Relaxed surfaces of BaSrPd3P3 (Immm)

Miller indices refer to the conventional cell with roughly a = 4.3 Å, b = 4.3 Å, c = 35.1 Å. A slab's termination, or an adsorbate's site, needn't be the most stable one. Unless it was free, the lattice is the bulk crystal's, which may come from another functional.

A (118) slab (10 Ba, 30 P, 30 Pd and 10 Sr atoms), relaxed in r2SCAN with the first 31 atoms held:
80
Lattice="6.058 0 0 2.8008 21.1878 0 0 0 28.2348" pbc="T T F"
Pd 3.086 15.731 11.846
Sr 7.601 18.499 11.93
Pd 0.228 0.227 12.116
Pd 3.257 0.183 12.085
Sr 4.743 3.098 12.271
Pd 3.2 5.867 12.355
P 4.572 19.463 12.601
P 1.714 3.973 12.881
P 6.172 11.902 12.869
Ba 6.229 6.939 13.102
Pd 1.657 9.933 13.343
Pd 4.686 9.933 13.343
Ba 3.143 12.928 13.584
P 3.2 7.964 13.816
P 7.658 15.893 13.805
P 4.8 0.403 14.084
Pd 6.172 14 14.331
Sr 4.629 16.768 14.414
Pd 3.086 19.639 14.57
Pd 6.115 19.683 14.601
Sr 1.771 1.367 14.756
Pd 6.286 4.135 14.839
P 7.658 17.732 15.086
P 4.8 2.242 15.365
P 3.2 10.171 15.354
Ba 3.257 5.207 15.586
Pd 1.714 8.202 15.827
Pd 4.743 8.202 15.827
Ba 6.229 11.196 16.069
P 6.286 6.233 16.301
P 4.686 14.161 16.29
Ba 6.133 10.701 8.145
P 6.116 15.287 8.161
Ba 3.085 16.491 8.27
Pd 4.578 13.546 8.559
Pd 7.686 13.576 8.601
P 3.103 11.55 8.88
P 7.523 19.367 8.894
P 4.712 3.789 9.104
Pd 6.078 17.466 9.259
Sr 4.499 20.255 9.446
Sr 1.625 4.746 9.723
Pd 6.078 1.927 9.853
Pd 3.343 1.965 9.89
Pd 5.936 7.644 10.06
P 7.535 21.127 10.16
P 4.624 5.652 10.309
P 3.126 13.64 10.487
Ba 3.086 8.693 10.557
Pd 1.598 11.708 10.875
Pd 4.65 11.699 10.885
Ba 6.118 14.715 11.22
P 4.556 17.638 11.245
P 6.175 9.721 11.263
P 1.685 2.126 11.55
P 4.638 19.936 16.592
Sr 7.761 14.995 16.771
Pd 3.216 12.192 16.886
Pd 6.177 17.967 16.998
Pd 3.224 18.014 17.07
Sr 7.647 20.893 17.218
Pd 3.282 2.499 17.429
P 4.744 16.018 17.573
P 1.893 0.583 17.833
P 6.284 8.394 17.874
Pd 1.705 6.384 18.177
Pd 4.807 6.393 18.191
Ba 6.265 3.426 18.586
P 3.257 4.651 18.597
Ba 3.306 9.298 18.693
P 1.816 12.467 18.846
Pd 6.544 10.514 19.011
P 7.793 18.195 18.952
Pd 3.082 16.162 19.209
Pd 6.426 16.217 19.22
Sr 4.821 13.394 19.436
Pd 0.453 0.258 19.624
Sr 4.826 19.002 19.824
P 7.778 14.35 19.999
P 7.774 19.829 20.321

A (114) slab (8 Ba, 24 P, 24 Pd and 8 Sr atoms), relaxed in r2SCAN with the first 26 atoms held:
64
Lattice="6.058 0 0 2.9149 18.4082 0 0 0 27.8002" pbc="T T F"
Pd 4.629 14.921 11.747
Pd 7.658 14.921 11.747
Pd 6.172 10.738 11.894
P 4.686 6.941 12.174
Ba 3.143 11.972 12.323
Sr 1.657 8.05 12.56
P 6.172 13.152 12.735
P 4.686 9.057 12.911
Pd 3.2 5.244 13.186
Pd 6.229 5.193 13.168
P 4.743 1.379 13.443
P 6.172 15.692 13.62
Sr 1.714 2.386 13.794
Ba 3.143 16.872 14.031
P 4.743 3.496 14.181
Pd 6.172 18.106 14.461
Pd 4.686 13.924 14.607
Pd 7.715 13.924 14.607
Pd 3.2 9.742 14.753
P 1.714 5.944 15.034
Ba 6.229 10.976 15.183
Sr 4.743 7.054 15.42
P 3.2 12.156 15.595
P 1.714 8.061 15.771
Pd 3.257 4.196 16.028
Pd 6.286 4.247 16.046
Ba 0.122 0.332 7.996
P 6.139 17.515 8.117
Pd 2.921 1.356 8.834
Pd 4.552 16.034 9.013
Pd 7.691 16.015 9.038
P 1.628 7.895 9.325
Pd 2.855 11.852 9.31
Ba 6.087 13.073 9.326
Sr 4.596 8.984 9.668
P 3.113 14.188 9.843
P 7.59 10.006 10.017
P 1.564 2.407 10.463
Pd 3.018 6.298 10.551
Pd 6.311 6.348 10.558
P 3.095 16.709 10.841
Sr 4.633 3.414 10.896
P 1.641 4.473 11.331
Ba 6.101 17.891 11.277
Pd 0.133 0.709 11.496
P 1.812 0.284 16.377
Sr 4.855 1.3 16.53
P 3.211 14.67 16.511
P 1.825 2.44 17.08
Ba 6.246 15.693 17.109
Pd 4.677 12.765 17.368
Pd 7.808 12.788 17.383
Pd 3.248 17.005 17.402
Pd 6.292 8.811 17.704
P 4.818 5.008 17.831
P 6.253 11.222 18.242
Sr 1.802 6.062 18.269
Ba 3.225 10.003 18.421
Pd 3.493 3.133 18.617
Pd 6.236 3.109 18.606
P 4.844 7.058 18.557
P 7.848 17.881 19.091
Sr 1.881 0.458 19.527
P 4.883 1.522 19.754

A (013) slab (6 Ba, 18 P, 18 Pd and 6 Sr atoms), relaxed in r2SCAN with the first 18 atoms held:
48
Lattice="4.2431 0 0 2.1216 18.5537 0 0 0 28.2744" pbc="T T F"
P 2.122 5.039 11.951
Sr 2.122 10.362 12.272
Pd 4.243 3.779 12.421
Sr 4.243 15.749 12.57
P 2.122 2.519 12.891
Pd 2.122 13.408 13.443
Ba 4.243 6.965 13.54
Pd 2.122 0.124 13.785
P 4.243 12.219 13.887
P 2.122 17.504 14.223
Pd 2.122 4.534 14.447
P 4.243 10.119 14.671
P 2.122 15.404 15.006
Pd 2.122 8.945 15.108
Ba 4.243 2.103 15.354
Pd 4.243 14.215 15.45
P 2.122 6.55 16.002
Sr 2.122 11.874 16.323
P 2.122 3.117 8.108
Pd 4.243 2.018 8.212
Sr 4.243 14.081 8.682
P 2.122 1.047 8.955
Ba 4.243 5.332 9.368
Pd 4.243 17.071 9.599
Pd 2.122 11.827 9.729
P 4.243 10.682 9.8
P 2.122 15.952 9.912
Pd 2.121 3.004 10.517
P 4.243 8.614 10.537
Pd 2.122 7.457 10.911
P 2.121 13.927 10.985
Ba 4.243 0.53 11.27
Pd 4.243 12.69 11.408
Pd 4.243 5.23 16.454
Sr 4.244 17.34 16.558
P 2.12 3.884 16.97
Pd 2.122 14.967 17.443
Ba 4.243 8.445 17.769
P 4.244 13.734 17.896
Pd 2.122 1.599 18.027
Pd 2.122 5.866 18.321
P 4.244 0.455 18.376
P 4.243 11.744 19.1
Pd 4.243 15.839 19.124
P 2.122 16.942 19.084
Pd 2.122 10.848 19.154
Ba 4.243 3.634 19.411
Sr 2.122 13.722 20.237

A (019) slab (8 Ba, 24 P, 24 Pd and 8 Sr atoms), relaxed in r2SCAN with the first 27 atoms held:
64
Lattice="4.2431 0 0 2.1216 26.0914 0 0 0 26.8854" pbc="T T F"
P 4.243 24.393 11.258
Pd 4.243 3.864 11.521
Ba 4.243 21.075 11.727
Sr 4.243 0.624 11.904
P 4.243 6.359 11.974
Pd 2.122 11.911 12.25
Pd 4.243 17.734 12.221
Pd 2.122 23.558 12.192
P 2.122 3.019 12.468
Sr 2.122 8.754 12.539
Ba 4.243 14.393 12.716
Pd 2.122 5.513 12.921
P 4.243 11.076 13.184
P 2.122 16.838 13.224
Pd 2.122 19.347 13.661
P 2.122 1.526 14.139
P 2.122 21.855 14.099
Pd 4.243 7.089 14.402
Ba 4.243 24.3 14.607
Sr 4.243 3.848 14.784
P 4.243 9.583 14.855
Pd 4.243 0.691 15.073
Pd 2.122 15.135 15.13
Pd 4.243 20.959 15.102
P 2.122 6.243 15.349
Sr 2.122 11.978 15.419
Ba 4.243 17.618 15.596
Pd 2.122 13.077 8.129
P 2.122 15.4 8.507
Ba 4.243 17.758 8.61
P 4.243 20.977 8.577
Pd 4.243 0.457 8.947
Sr 2.122 23.29 8.94
Pd 2.122 20.17 9.248
P 4.243 2.969 9.254
Pd 4.243 14.465 9.413
P 4.243 25.702 9.421
Pd 2.122 2.029 9.512
Sr 2.122 5.31 9.615
Pd 2.122 8.397 9.579
Ba 4.243 11.09 9.738
P 4.243 7.723 10.165
P 2.122 13.592 10.433
Pd 2.122 16.124 10.804
P 2.122 18.577 11.154
Pd 2.122 8.692 15.683
P 4.243 14.338 16.105
P 2.122 20.113 16.169
Pd 2.122 22.557 16.476
P 2.122 25.035 16.921
P 2.122 4.892 17.189
Ba 2.122 1.538 17.541
Pd 4.243 4.178 17.73
Sr 4.243 7.298 17.683
Pd 4.243 10.58 17.757
P 4.243 13.001 17.919
P 2.122 9.633 17.986
Pd 4.243 24.443 18.006
Pd 2.122 18.57 18.093
Pd 2.122 12.144 18.367
Sr 2.122 15.437 18.392
Ba 4.243 21.053 18.649
P 2.122 23.513 18.702
P 4.243 17.791 18.753

A (1 0 13) slab (10 Ba, 30 P, 30 Pd and 10 Sr atoms), relaxed in r2SCAN with the first 29 atoms held:
80
Lattice="4.3238 0 0 -2.1619 32.6014 0 0 0 26.5696" pbc="T T F"
Ba 2.162 8.857 11.226
P 0 1.372 11.287
Pd 0 3.884 11.294
P 0 6.396 11.3
Pd 2.162 29.021 11.387
Ba 0 31.513 11.361
P 2.162 26.558 11.458
Sr 0 24.195 11.688
P 2.162 21.774 11.825
Pd 2.162 19.302 11.882
Pd 2.162 2.09 12.425
P 0 15.007 13.025
Pd 0 17.478 12.968
Sr 2.162 12.585 13.162
P 0 10.222 13.391
Ba 2.162 5.268 13.489
Pd 0 7.759 13.463
P 2.162 30.384 13.55
Pd 0 0.295 13.556
P 0 2.807 13.563
Pd 2.162 25.431 13.649
Ba 0 27.923 13.624
P 2.162 22.969 13.721
Sr 0 20.605 13.95
Pd 2.162 15.712 14.145
P 2.162 18.184 14.087
Pd 0 31.101 14.687
Pd 0 13.889 15.23
P 0 11.417 15.287
Pd 2.162 9.296 8.277
Sr 2.162 19.765 8.619
Ba 2.162 12.594 8.789
P 0 17.521 8.813
P 0 22.233 8.753
Pd 0 24.665 8.834
P 0 9.965 8.965
Ba 2.162 2.535 9.066
Pd 0 7.544 9.099
P 0 5.115 9.184
Pd 0 15.161 9.236
Sr 0 27.987 9.238
Pd 2.162 23.035 9.334
P 2.162 30.171 9.263
Pd 2.162 32.549 9.436
P 2.162 25.509 9.454
Pd 2.162 5.813 10.117
P 0 18.588 10.734
Pd 0 20.987 10.826
Sr 2.162 16.217 10.923
Pd 0 11.35 10.987
P 0 13.747 11.111
Sr 2.162 9.047 15.422
P 0 6.643 15.666
Ba 2.162 1.698 15.766
Pd 0 4.23 15.797
P 2.162 26.818 15.8
Pd 2.162 29.285 15.803
P 2.162 31.756 15.834
Pd 2.162 21.785 15.928
Ba 0 24.282 15.909
P 2.162 19.419 15.982
Sr 0 16.984 16.205
Pd 2.162 12.208 16.288
P 2.162 14.608 16.367
Pd 0 27.406 16.974
Pd 0 0.607 17.671
P 0 7.672 17.678
P 0 2.992 17.864
Sr 2.162 5.186 17.927
Pd 0 10.109 17.909
Pd 2.162 18.058 17.884
P 2.162 23.145 17.923
Pd 2.162 25.591 17.872
P 2.162 28.017 17.917
Ba 0 30.624 18.045
Pd 2.162 8.489 18.281
P 2.162 15.684 18.277
Ba 0 20.81 18.333
P 2.162 10.944 18.368
Sr 0 13.425 18.482

A (1 1 12) slab (10 Ba, 30 P, 30 Pd and 10 Sr atoms), relaxed in r2SCAN with the first 32 atoms held:
80
Lattice="6.058 0 0 2.6867 25.1467 0 0 0 26.1587" pbc="T T F"
P 5.944 17.323 11.075
P 2.972 13.275 11.225
Pd 4.458 15.299 11.15
Pd 7.487 15.299 11.15
Pd 6.058 9.32 11.471
Sr 7.373 23.976 11.458
P 4.572 7.36 11.613
Ba 2.915 18.187 11.978
P 1.6 3.622 12.087
Pd 3.143 1.613 12.177
Pd 6.172 1.65 12.216
P 4.344 24.788 12.307
Ba 3.029 10.223 12.415
P 7.43 21.05 12.781
Sr 4.629 4.434 12.936
Pd 5.944 19.09 12.922
Pd 1.486 13.111 13.244
Pd 4.515 13.111 13.244
P 2.972 15.134 13.169
P 6.058 11.087 13.319
Pd 3.086 7.131 13.565
Sr 4.401 21.787 13.551
P 1.6 5.171 13.706
Ba 6.001 15.998 14.072
P 4.686 1.434 14.181
Pd 2.858 24.571 14.271
Pd 5.887 24.609 14.31
P 7.43 22.599 14.4
Ba 6.115 8.035 14.509
P 4.458 18.862 14.874
Sr 1.657 2.246 15.029
Pd 2.972 16.902 15.016
P 1.503 7.908 7.88
Pd 2.876 5.977 8.292
Pd 6.196 5.999 8.317
Ba 2.93 14.838 8.295
P 1.518 4.107 8.454
P 4.582 0.332 8.644
Sr 4.479 8.788 8.709
Pd 5.724 23.766 8.994
P 2.932 19.374 9.142
Sr 1.458 1.066 9.185
P 5.958 15.549 9.157
Pd 4.487 17.596 9.211
Pd 7.436 17.568 9.192
P 1.427 9.482 9.449
Ba 5.976 20.554 9.437
Pd 2.749 11.485 9.603
P 4.53 5.802 9.954
Pd 5.927 3.782 10.094
P 4.555 1.753 10.226
Pd 3.123 3.785 10.175
Ba 5.948 12.434 10.274
Pd 2.88 21.253 10.749
P 4.278 23.216 10.729
Sr 1.511 6.624 10.961
P 3.049 8.913 15.326
Pd 1.535 10.906 15.301
Pd 4.578 10.894 15.313
P 6.065 12.895 15.314
P 4.737 3.011 15.769
Pd 6.132 4.971 15.761
Sr 7.477 19.589 15.773
Pd 3.061 22.443 16.121
Pd 5.791 22.394 16.107
Ba 3.107 13.826 16.249
P 4.456 24.412 16.215
P 4.406 20.422 16.526
Pd 6.316 14.686 16.875
Ba 3.049 5.647 17.07
P 7.571 16.726 17.11
Pd 4.52 8.614 17.216
Sr 7.547 25.058 17.178
P 6.1 6.847 17.332
Pd 1.607 8.637 17.263
P 3.072 10.667 17.305
Pd 3.31 2.348 17.49
Sr 4.572 17.539 17.63
P 1.772 0.613 17.86
Ba 6.106 11.378 18.185

A (017) slab (8 Ba, 24 P, 24 Pd and 8 Sr atoms), relaxed in r2SCAN with the first 27 atoms held:
64
Lattice="4.2431 0 0 2.1216 23.0477 0 0 0 29.8505" pbc="T T F"
Ba 4.243 9.399 12.117
P 4.243 6.05 12.167
Pd 2.122 18.557 12.744
Pd 4.243 1.941 12.877
P 2.122 11.762 12.927
Sr 2.122 21.726 12.852
P 4.243 4.359 13.639
P 2.122 0.984 13.711
Pd 2.122 14.195 13.675
P 2.122 16.629 14.422
Pd 2.122 3.402 14.472
Sr 2.122 6.665 14.498
Pd 2.122 9.833 14.606
Ba 4.243 18.991 15.232
P 4.243 22.341 15.182
Pd 4.243 15.615 15.305
P 4.243 8.889 15.428
Ba 4.243 12.238 15.378
Pd 2.122 21.396 16.005
Sr 4.243 1.517 16.113
Pd 4.243 4.78 16.138
P 2.122 14.601 16.188
P 4.243 7.198 16.9
Pd 2.122 17.034 16.936
P 2.122 3.823 16.972
Pd 2.122 6.241 17.733
P 2.122 19.468 17.683
P 2.122 10.507 8.23
Ba 4.243 13.01 8.531
Pd 4.243 9.522 8.745
P 4.243 16.32 8.827
Pd 2.122 15.488 9.359
Sr 2.122 18.658 9.489
P 2.122 8.919 9.791
Pd 2.122 21.963 9.912
P 4.243 21.046 10.259
P 4.243 1.366 10.536
Pd 2.122 11.34 10.502
Pd 2.122 0.4 10.745
P 2.122 13.749 11.074
Sr 2.122 3.733 11.198
Pd 2.122 6.884 11.304
P 4.243 19.465 11.879
Pd 4.243 12.801 12.002
Ba 4.243 16.116 11.999
Sr 2.122 9.439 17.802
Pd 2.122 12.623 17.958
P 2.122 2.243 18.585
Ba 4.243 15.042 18.607
Pd 4.243 18.388 18.565
Ba 4.243 21.869 18.692
P 4.243 11.732 18.759
Pd 4.243 1.523 19.106
Sr 4.243 4.579 19.441
P 2.122 17.375 19.48
Pd 4.243 7.823 20.025
P 2.122 6.855 20.095
Pd 2.122 19.705 20.088
P 4.243 10.207 20.41
Pd 2.122 9.318 20.77
Sr 2.122 12.574 21.193
Pd 2.122 15.697 21.219
P 4.243 14.855 21.806
Ba 4.243 18.08 21.914

A (013) slab (12 Ba, 36 P, 36 Pd and 12 Sr atoms), relaxed in r2SCAN:
96
Lattice="8.4863 0 0 2.1216 18.5537 0 0 0 27.9531" pbc="T T F"
Pd 8.487 2.097 8.231
Sr 4.23 14.145 8.251
Sr 8.502 14.134 8.258
P 1.965 1.06 8.584
P 6.523 1.059 8.584
Ba 4.244 5.109 9.005
Ba 8.487 5.396 9.007
Pd 4.271 17.257 9.105
Pd 8.461 17.256 9.107
P 4.243 10.691 9.34
P 8.49 10.705 9.343
Pd 2.124 11.826 9.297
Pd 6.365 11.817 9.293
P 6.367 15.97 9.398
P 2.122 16.022 9.452
P 4.245 8.591 10
P 8.487 8.619 10.042
Pd 2.026 2.899 10.055
Pd 6.462 2.899 10.055
Pd 2.138 7.42 10.344
Pd 6.351 7.419 10.344
P 2.123 13.929 10.539
P 6.366 13.914 10.527
Ba 4.244 0.577 10.749
Pd 4.249 12.67 10.949
Ba 8.487 0.456 10.992
Pd 8.484 12.668 10.964
P 2.125 5.078 11.399
P 6.363 5.078 11.4
Pd 4.244 3.755 11.915
Sr 2.117 10.287 11.85
Sr 6.37 10.288 11.85
Pd 8.486 3.79 11.959
Sr 4.251 15.784 12.018
Sr 8.48 15.788 12.016
P 2.131 2.531 12.524
P 6.355 2.53 12.526
Ba 4.243 6.961 12.973
Ba 8.487 6.966 12.982
Pd 2.116 13.438 13.027
Pd 6.37 13.431 13.021
Pd 2.141 0.157 13.326
Pd 6.345 0.157 13.328
P 4.242 12.231 13.405
P 8.488 12.203 13.438
P 6.364 17.507 13.691
P 2.122 17.484 13.78
Pd 2.122 4.534 13.977
Pd 6.365 4.534 13.977
P 4.243 10.139 14.173
P 8.487 10.116 14.262
P 2.122 15.392 14.548
P 6.363 15.419 14.515
Pd 2.102 8.911 14.627
Pd 6.384 8.912 14.625
Pd 4.249 14.184 14.926
Pd 8.481 14.191 14.932
Ba 4.242 2.103 14.971
Ba 8.487 2.108 14.98
P 2.112 6.538 15.429
P 6.374 6.539 15.427
Sr 2.114 11.839 15.935
Sr 6.371 11.834 15.937
Pd 4.243 5.278 15.994
Pd 8.485 5.313 16.039
Sr 4.248 17.335 16.103
Sr 8.481 17.335 16.103
P 2.118 3.991 16.554
P 6.367 3.99 16.553
Ba 4.243 8.613 16.962
Pd 2.116 14.953 17.004
Pd 6.367 14.955 16.989
Ba 8.486 8.492 17.204
P 4.242 13.694 17.414
P 8.485 13.708 17.427
Pd 2.106 1.649 17.609
Pd 6.378 1.649 17.609
P 4.242 0.45 17.911
Pd 2.217 6.17 17.899
Pd 6.268 6.17 17.898
P 8.485 0.478 17.954
P 4.243 11.601 18.501
P 8.484 11.653 18.555
P 2.122 16.931 18.614
P 6.361 16.918 18.61
Pd 4.24 15.797 18.657
Pd 8.486 15.805 18.661
Pd 2.094 10.366 18.848
Pd 6.39 10.366 18.846
Ba 4.243 3.672 18.946
Ba 8.485 3.96 18.948
P 2.278 8.009 19.369
P 6.207 8.01 19.369
Pd 4.243 6.972 19.722
Sr 2.134 13.477 19.702
Sr 6.349 13.488 19.696

A (0 1 13) slab (10 Ba, 30 P, 30 Pd and 10 Sr atoms), relaxed in r2SCAN with the first 34 atoms held:
80
Lattice="4.2431 0 0 2.1216 33.0463 0 0 0 28.4032" pbc="T T F"
Pd 4.243 13.8 11.903
P 4.243 16.335 11.915
Sr 2.122 18.792 12.053
P 4.243 21.191 12.283
Pd 4.243 31.257 12.449
P 2.122 8.276 12.615
Sr 4.243 10.676 12.845
P 2.122 13.132 12.983
Pd 2.122 15.667 12.994
Pd 2.122 25.527 13.492
Ba 4.243 28.053 13.518
Pd 4.243 0.049 13.586
P 4.243 2.595 13.58
P 2.122 30.55 13.593
Ba 2.122 5.091 13.654
Pd 4.243 7.617 13.68
Pd 4.243 17.477 14.178
P 4.243 20.012 14.189
Sr 2.122 22.469 14.327
P 4.243 24.869 14.558
Pd 2.122 1.888 14.723
P 2.122 11.953 14.889
Sr 4.243 14.353 15.119
P 2.122 16.81 15.257
Pd 2.122 19.345 15.269
Pd 2.122 29.205 15.767
Ba 4.243 31.731 15.793
P 4.243 1.18 15.867
Pd 4.243 3.726 15.861
P 4.243 6.273 15.854
Ba 2.122 8.769 15.928
Pd 4.243 11.295 15.954
Pd 4.243 21.155 16.452
P 4.243 23.69 16.464
Pd 4.243 24 8.313
Ba 4.243 20.711 8.9
P 2.122 23.248 9.012
Ba 4.243 30.523 9.122
Pd 2.122 17.95 9.201
Pd 2.122 25.677 9.224
P 2.122 28.152 9.161
P 4.243 12.508 9.85
Sr 2.122 14.894 9.79
P 4.243 17.385 9.887
Pd 4.243 9.969 9.97
Pd 2.122 11.615 10.184
Pd 4.243 27.408 10.155
Sr 4.243 6.775 10.521
P 2.122 4.452 10.571
P 2.122 9.222 10.572
Pd 2.122 21.829 11.107
P 2.122 31.86 11.227
Ba 2.122 1.327 11.294
Ba 4.243 24.318 11.333
Pd 4.243 3.8 11.401
P 2.122 26.925 11.371
Pd 2.122 29.368 11.359
Sr 2.122 26.129 16.64
P 4.243 28.587 16.853
Pd 2.122 5.693 17.022
P 2.122 15.608 17.195
Sr 4.243 18.066 17.5
Pd 2.122 23.032 17.459
P 2.122 20.574 17.614
Pd 4.243 7.522 17.911
Pd 4.243 0.036 18.045
P 4.243 5.074 17.957
P 4.243 9.957 17.987
Pd 4.243 15.078 17.965
Ba 2.122 2.555 18.2
Ba 2.122 12.249 18.356
P 4.243 27.628 18.887
Sr 2.122 30.087 18.925
P 4.243 32.449 18.863
Pd 4.243 25.243 19.217
Pd 2.122 26.883 19.504
P 2.122 19.558 19.562
P 2.122 24.342 19.581
Sr 4.243 22.013 19.68
Pd 4.243 19.079 20.33

A (1 1 14) slab (12 Ba, 36 P, 36 Pd and 12 Sr atoms), relaxed in r2SCAN:
96
Lattice="6.058 0 0 -0.3994 27.4151 0 0 0 28.9693" pbc="T T F"
P 1.487 15.567 7.913
Pd 0.026 13.752 8.11
Sr 4.434 16.168 8.629
Ba 0.218 10.37 8.823
P 1.469 20.737 9.625
P 4.619 13.023 9.728
P 1.446 16.769 9.673
P 3.224 3.366 9.924
P 0.181 7.112 9.91
Pd 2.798 18.734 9.918
Pd 0.092 18.796 9.947
Pd 1.71 5.228 10.04
Pd 4.741 5.208 10.007
Pd 3.104 11.278 10.097
Sr 4.415 21.52 10.404
Ba 3.251 0.233 10.522
Ba 3.218 7.988 10.594
Sr 1.555 13.777 10.667
P 1.388 22.272 11.22
P 4.566 14.464 11.483
Pd -0.076 16.475 11.516
Pd 3.055 16.467 11.634
P 4.474 18.504 11.553
Pd 2.671 24.273 11.573
P 0.22 0.859 11.657
Pd 0.13 8.787 11.729
Pd 1.674 2.867 11.769
Pd 4.81 2.877 11.783
P 1.538 10.727 11.786
P 3.241 4.781 11.856
Ba -0.187 25.144 12.307
Sr 1.461 19.259 12.615
Sr 4.653 11.446 12.661
Ba 0.186 5.646 12.838
Pd -0.075 21.972 13.145
P 4.498 20.006 13.246
P 2.907 25.952 13.327
P 1.585 12.21 13.511
Pd 3.088 14.159 13.488
Pd 0.027 14.31 13.456
Pd 1.779 0.501 13.586
Pd 4.798 0.508 13.606
P 1.565 16.195 13.562
Pd 3.17 6.46 13.705
P 4.662 8.435 13.651
P 0.249 2.456 13.816
Ba 2.954 22.768 14.264
Sr 1.649 9.095 14.503
Sr 4.58 16.946 14.466
Ba 3.275 3.273 14.705
P -0.078 23.585 15.153
P 1.567 17.606 15.319
Pd 3.059 19.582 15.265
P 4.664 9.846 15.407
Pd 1.432 25.533 15.363
Pd 4.45 25.54 15.383
Pd 0.144 11.732 15.514
Pd 3.141 11.882 15.481
P 4.644 13.831 15.458
P 3.322 0.09 15.642
P 1.732 6.035 15.723
Pd 0.246 4.07 15.825
Ba -0.015 20.396 16.131
Sr 1.576 14.595 16.309
Sr 4.768 6.783 16.354
Ba 0.358 0.897 16.662
P 2.988 21.261 17.113
P 4.691 15.314 17.183
Pd 0.041 17.255 17.24
Pd 1.419 23.164 17.186
Pd 4.555 23.174 17.201
Pd 3.174 9.574 17.335
P -0.048 25.182 17.312
Pd 3.558 1.768 17.397
P 1.755 7.537 17.416
Pd 0.248 9.567 17.453
P 1.663 11.578 17.487
P 4.841 3.769 17.749
Sr 4.674 12.264 18.302
Ba 3.011 18.053 18.375
Ba 2.978 25.808 18.447
Sr 1.814 4.521 18.566
Pd 3.125 14.763 18.872
Pd 4.519 20.814 18.929
Pd 0.079 7.245 19.022
Pd 1.488 20.833 18.962
P 3.005 22.675 19.045
Pd 3.431 7.307 19.051
P -0.01 18.93 19.059
P 1.611 13.018 19.242
P 4.76 5.304 19.344
P 4.783 9.272 19.296
Ba -0.047 15.671 20.146
Sr 1.795 9.874 20.34
Pd 0.145 12.29 20.86
P 4.742 10.475 21.056

A (014) slab (12 Ba, 36 P, 36 Pd and 12 Sr atoms), relaxed in r2SCAN with the first 44 atoms held:
96
Lattice="4.2431 0 0 0 38.8308 0 0 0 29.6154" pbc="T T F"
P 2.122 14.72 12.295
P 0 24.471 12.273
P 0 9.429 12.512
Pd 2.122 38.227 12.674
Pd 2.122 3.852 12.872
Pd 0 13.584 12.86
Pd 2.122 23.267 12.872
Pd 0 32.95 12.884
Pd 2.122 8.308 13.07
P 0 37.105 13.232
P 2.122 31.814 13.45
P 0 22.063 13.471
Sr 0 16.735 13.707
Ba 2.122 26.553 13.652
Ba 0 1.529 14.028
Sr 2.122 11.347 13.973
P 2.122 6.019 14.209
P 0 35.099 14.23
P 2.122 29.807 14.448
Pd 0 19.774 14.61
Pd 0 4.815 14.808
Pd 2.122 14.498 14.82
Pd 0 24.23 14.808
Pd 2.122 33.962 14.796
Pd 0 28.686 15.006
P 2.122 18.653 15.168
P 2.122 3.611 15.407
P 0 13.361 15.385
Ba 0 8.101 15.588
Sr 2.122 37.113 15.643
Sr 0 31.725 15.908
Ba 2.122 21.907 15.963
P 0 26.397 16.144
P 2.122 16.646 16.166
P 0 11.355 16.383
Pd 2.122 1.322 16.545
Pd 2.122 5.778 16.743
Pd 0 15.51 16.731
Pd 2.122 25.193 16.743
Pd 0 34.876 16.755
Pd 2.122 10.233 16.941
P 0 0.2 17.103
P 0 23.989 17.342
P 2.122 33.74 17.321
Sr 2.122 32.946 8.084
Pd 2.122 35.938 8.908
P 0 35.047 8.981
Pd 0 30.933 9.399
P 2.122 29.827 9.576
Ba 2.122 24.577 9.792
Sr 0 14.493 9.967
Ba 0 38.34 10.092
P 0 33.153 10.397
P 2.122 3.822 10.484
P 2.122 27.836 10.499
Pd 0 2.707 10.784
Pd 0 17.461 10.774
P 2.122 16.582 10.911
Pd 0 26.721 10.962
Pd 2.122 31.97 10.992
Pd 0 22.418 11.059
Pd 2.122 12.49 11.286
P 0 11.377 11.492
P 2.122 1.72 11.564
Ba 0 6.13 11.62
Sr 2.122 35.15 11.798
Ba 2.122 19.963 11.899
Sr 0 29.709 12.108
Sr 0 18.759 17.506
Ba 2.122 28.555 17.545
Sr 2.122 13.3 17.831
Ba 0 3.389 18.029
P 2.122 7.991 18.005
P 0 37.074 18.119
Pd 2.122 35.955 18.335
Pd 0 6.75 18.622
Pd 2.122 16.495 18.637
Pd 0 21.745 18.621
Pd 0 26.175 18.554
P 2.122 31.816 18.587
Pd 0 30.726 18.999
P 2.122 5.532 19.128
P 2.122 20.65 19.104
P 0 15.323 19.211
Ba 0 10.071 19.579
Sr 0 33.795 19.614
Ba 2.122 23.997 19.949
P 0 28.291 19.898
P 2.122 18.663 20.037
Pd 0 17.553 20.208
Pd 2.122 7.586 20.301
P 0 13.46 20.616
Pd 2.122 12.578 20.747
Pd 2.122 27.406 20.741
P 0 26.323 20.964
Sr 2.122 15.56 21.542
